Relaxed surfaces of Sc4As3Te (P63/mmc)

Miller indices refer to the conventional cell with roughly a = 3.9 Å, c = 25.9 Å. A slab's termination, or an adsorbate's site, needn't be the most stable one. Unless it was free, the lattice is the bulk crystal's, which may come from another functional.

A (0001) slab (12 As, 16 Sc and 4 Te atoms), relaxed in r2SCAN:
32
Lattice="3.9392 0 0 0 6.8229 0 0 0 40.6812" pbc="T T F"
Te 1.97 1.329 7.473
Sc 0 0.199 9.283
Sc 1.97 3.239 9.526
As 1.97 5.665 10.626
As 0 2.26 10.906
Sc 1.97 1.074 12.437
Sc 0 4.584 12.365
As 1.97 3.403 13.875
As 0 6.798 13.908
Sc 0 2.271 15.403
Sc 1.97 5.655 15.412
As 1.97 1.121 16.996
As 0 4.53 17.006
Sc 1.97 3.392 18.407
Sc 0 6.806 18.405
Te 0 2.257 20.343
Te 1.97 5.668 20.338
Sc 1.97 3.394 22.277
Sc 0 6.804 22.274
As 1.97 1.119 23.675
As 0 4.532 23.685
Sc 0 2.244 25.269
Sc 1.97 5.682 25.278
As 1.97 3.386 26.774
As 0 6.815 26.806
Sc 0 4.485 28.244
Sc 1.97 1.173 28.316
As 1.97 5.672 29.775
As 0 2.254 30.056
Sc 0 6.651 31.156
Sc 1.97 3.61 31.398
Te 0 4.74 33.208

A (0001) slab (6 As, 8 Sc and 2 Te atoms), relaxed in r2SCAN with the first 10 atoms held:
16
Lattice="3.9392 0 0 -1.9696 3.4115 0 0 0 38.7491" pbc="T T F"
Sc 1.97 1.137 12.388
As 0 0 13.895
Sc 0 2.274 15.403
As 1.97 1.137 17.003
Sc 0 0 18.408
Te 0 2.274 20.341
Sc 0 0 22.273
As 1.97 1.137 23.678
Sc 0 2.274 25.278
As 0 0 26.786
Te 1.97 1.137 7.461
Sc 0 0 9.247
As 0 2.274 10.833
Sc 1.97 1.137 28.276
As 0 2.274 29.92
Sc 0 0 31.239

A (10-11) slab (24 As, 32 Sc and 8 Te atoms), relaxed in r2SCAN with the first 43 atoms held:
64
Lattice="3.9392 0 0 1.9696 26.0059 0 0 0 32.3735" pbc="T T F"
Sc 3.939 16.358 11.706
Sc 1.97 10.241 12.043
As 3.939 1.888 12.085
Sc 3.939 20.189 12.213
As 1.97 14.816 12.649
As 3.939 24.663 12.805
As 3.939 8.505 12.961
Sc 1.97 3.132 13.397
As 1.97 21.433 13.524
Sc 3.939 13.08 13.566
Sc 1.97 6.962 13.904
Sc 0 0.003 14.13
Te 3.939 17.975 14.214
As 1.97 11.437 14.496
Te 3.939 4.898 14.778
Sc 3.939 22.871 14.862
Sc 1.97 15.911 15.088
Sc 3.939 9.793 15.425
As 1.97 1.44 15.467
Sc 1.97 19.742 15.595
As 3.939 14.369 16.031
As 1.97 24.216 16.187
As 1.97 8.057 16.343
Sc 3.939 2.684 16.779
Sc 1.97 12.633 16.948
As 3.939 20.985 16.906
Sc 3.939 6.515 17.286
Sc 3.939 25.561 17.512
Te 1.97 17.528 17.596
As 3.939 10.989 17.878
Te 1.97 4.45 18.16
Sc 1.97 22.423 18.244
Sc 3.939 15.463 18.47
As 3.939 0.993 18.849
Sc 1.97 9.345 18.807
Sc 3.939 19.294 18.977
As 1.97 13.921 19.413
As 3.939 23.768 19.569
As 3.939 7.61 19.725
Sc 1.97 2.237 20.161
Sc 3.939 12.185 20.33
As 1.97 20.538 20.288
Sc 1.97 6.067 20.668
Te 3.939 18.81 7.281
Sc 1.97 16.883 8.495
Sc 3.939 23.785 8.487
Sc 1.97 20.464 8.781
As 3.939 15.212 9.193
As 1.97 25.239 9.391
As 3.939 21.797 10.116
Sc 1.97 13.566 10.336
Sc 1.97 0.431 10.923
Te 1.97 18.429 10.873
As 3.939 11.799 10.994
Sc 1.97 23.266 11.493
Sc 1.97 25.173 20.746
As 1.97 10.618 21.377
Te 3.939 4.015 21.463
Sc 3.939 8.849 22.042
As 1.97 0.511 22.291
As 1.97 7.194 23.183
Sc 3.939 1.941 23.41
Sc 3.939 5.511 23.876
Te 1.97 3.548 25.008

A (1 1 -2 16) slab (54 As, 72 Sc and 18 Te atoms), relaxed in r2SCAN:
144
Lattice="6.8229 0 0 0 40.7159 0 0 0 25.3738" pbc="T T F"
Te 5.913 5.708 7.426
Te 0.91 26.066 7.426
As 1.284 0.425 7.479
As 5.539 20.783 7.479
Sc 0.318 2.853 7.685
As 1.106 10.832 7.717
As 3.303 15.741 7.659
Sc 6.505 23.21 7.685
As 5.717 31.19 7.717
As 3.52 36.099 7.659
Sc 4.316 18.181 7.921
Sc 2.507 38.539 7.921
Sc 6.819 8.498 8.026
Sc 0.004 28.856 8.026
Sc 2.106 13.32 8.051
Sc 4.717 33.678 8.051
Te 2.528 4.124 8.72
Te 4.295 24.482 8.72
As 2.162 19.234 8.826
As 4.661 39.592 8.826
Sc 3.388 1.206 8.857
As 4.569 9.294 8.947
Sc 3.434 21.564 8.857
As 2.254 29.652 8.947
As 6.751 14.26 8.982
As 0.072 34.618 8.982
Sc 3.674 6.837 9.146
Sc 1.223 16.629 9.108
Sc 3.149 27.195 9.146
Sc 5.599 36.987 9.108
Sc 5.822 11.729 9.186
Sc 1.001 32.087 9.186
Sc 6.742 20.154 9.864
Sc 0.081 40.512 9.864
Te 5.737 2.546 10.088
Sc 4.505 15.208 10.129
As 5.68 17.706 10.119
Te 1.086 22.904 10.088
Sc 2.318 35.566 10.129
As 1.143 38.064 10.119
As 1.276 7.711 10.172
Sc 2.303 10.264 10.19
As 3.442 12.714 10.227
As 5.547 28.069 10.172
Sc 4.52 30.622 10.19
As 3.381 33.072 10.227
Sc 0.119 5.323 10.257
Sc 6.704 25.681 10.257
Sc 3.363 18.644 11.241
Sc 3.46 39.002 11.241
Te 2.309 1.028 11.456
As 4.641 6.185 11.461
Sc 5.695 8.745 11.475
As 0.012 11.207 11.537
Sc 1.104 13.7 11.464
As 2.265 16.204 11.489
Te 4.514 21.386 11.456
As 2.182 26.543 11.461
Sc 1.128 29.102 11.475
As 6.811 31.565 11.537
Sc 5.719 34.058 11.464
As 4.558 36.562 11.489
Sc 3.423 3.791 11.574
Sc 3.4 24.149 11.574
Sc 6.783 17.114 12.499
Sc 0.04 37.472 12.499
As 1.172 4.675 12.677
Sc 2.313 7.206 12.683
As 3.411 9.687 12.687
Sc 4.51 12.167 12.69
As 5.65 14.698 12.697
Te 1.06 19.866 12.687
As 5.65 25.033 12.677
Sc 4.51 27.564 12.683
As 3.411 30.045 12.687
Sc 2.313 32.525 12.69
As 1.172 35.056 12.697
Te 5.763 40.224 12.687
Sc 0.04 2.259 12.874
Sc 6.783 22.617 12.874
As 6.811 8.166 13.837
Sc 3.4 15.583 13.8
As 0.012 28.524 13.837
Sc 3.423 35.941 13.8
As 4.558 3.17 13.885
Sc 5.719 5.673 13.91
Sc 1.128 10.629 13.898
As 2.182 13.188 13.913
Te 4.514 18.345 13.918
As 2.265 23.528 13.885
Sc 1.104 26.031 13.91
Sc 5.695 30.987 13.898
As 4.641 33.546 13.913
Te 2.309 38.703 13.918
Sc 3.46 0.729 14.133
Sc 3.363 21.087 14.133
As 3.381 6.659 15.147
Sc 6.704 14.05 15.117
As 3.442 27.017 15.147
Sc 0.119 34.408 15.117
Sc 2.318 4.165 15.245
Sc 4.52 9.11 15.184
As 5.547 11.662 15.202
Sc 4.505 24.523 15.245
Sc 2.303 29.468 15.184
As 1.276 32.02 15.202
As 1.143 1.667 15.255
Te 1.086 16.827 15.286
As 5.68 22.025 15.255
Te 5.737 37.185 15.286
Sc 6.742 19.577 15.51
Sc 0.081 39.935 15.51
Sc 1.001 7.644 16.188
Sc 3.149 12.537 16.228
Sc 5.822 28.002 16.188
Sc 3.674 32.895 16.228
Sc 5.599 2.744 16.266
Sc 1.223 23.102 16.266
As 0.072 5.114 16.392
As 2.254 10.079 16.427
As 6.751 25.471 16.392
As 4.569 30.437 16.427
As 4.661 0.139 16.547
Sc 3.434 18.168 16.517
As 2.162 20.497 16.547
Sc 3.388 38.526 16.517
Te 4.295 15.25 16.653
Te 2.528 35.608 16.653
Sc 4.717 6.053 17.323
Sc 0.004 10.875 17.348
Sc 2.106 26.411 17.323
Sc 6.819 31.233 17.348
Sc 2.507 1.192 17.453
Sc 4.316 21.55 17.453
As 3.52 3.632 17.715
As 5.717 8.542 17.657
Sc 6.505 16.521 17.689
As 3.303 23.99 17.715
As 1.106 28.9 17.657
Sc 0.318 36.879 17.689
Te 0.91 13.666 17.948
As 5.539 18.948 17.895
Te 5.913 34.024 17.948
As 1.284 39.306 17.895

A (10-12) slab (24 As, 32 Sc and 8 Te atoms), relaxed in r2SCAN:
64
Lattice="3.9392 0 0 0 26.6688 0 0 0 30.2903" pbc="T T F"
Te 0 17.977 7.4
Sc 1.97 15.965 8.414
As 0 14.265 8.936
Sc 1.97 19.374 9.118
Sc 0 22.563 9.076
As 0 0.511 9.794
Sc 1.97 12.536 9.859
As 1.97 23.856 10.106
As 0 10.741 10.226
As 0 20.494 10.602
Te 1.97 17.165 10.994
Sc 1.97 1.518 11.065
Sc 1.97 9.077 11.073
As 0 7.199 11.417
Sc 0 25.205 11.515
Sc 0 15.061 11.587
Sc 1.97 21.87 12.079
Sc 1.97 5.627 12.23
As 1.97 13.453 12.356
Te 0 3.408 12.518
Sc 0 18.712 12.562
Sc 0 11.623 12.917
As 1.97 26.407 13.068
As 0 23.126 13.463
As 1.97 9.884 13.578
As 1.97 19.825 13.954
Sc 0 8.105 14.121
Te 0 16.321 14.323
Sc 0 0.881 14.423
As 1.97 6.289 14.764
Sc 1.97 14.215 14.941
Sc 1.97 24.333 14.898
Sc 0 4.599 15.349
Sc 0 21.149 15.392
As 0 12.524 15.526
Sc 1.97 17.933 15.867
Te 1.97 2.492 15.967
Sc 1.97 10.708 16.169
As 0 25.658 16.336
As 0 8.929 16.713
As 1.97 22.356 16.827
As 0 19.076 17.222
Sc 1.97 7.19 17.373
Sc 1.97 0.102 17.728
Te 1.97 15.406 17.772
As 0 5.361 17.935
Sc 0 13.187 18.06
Sc 0 23.612 18.211
Sc 1.97 3.753 18.703
Sc 1.97 20.278 18.775
As 1.97 11.614 18.874
Sc 0 9.737 19.217
Sc 0 17.296 19.226
Te 0 1.649 19.297
As 1.97 24.988 19.688
As 1.97 8.073 20.065
As 0 21.627 20.184
Sc 0 6.278 20.431
As 1.97 18.303 20.496
Sc 1.97 22.919 21.215
Sc 0 26.109 21.172
As 1.97 4.549 21.354
Sc 0 2.849 21.877
Te 1.97 0.836 22.89
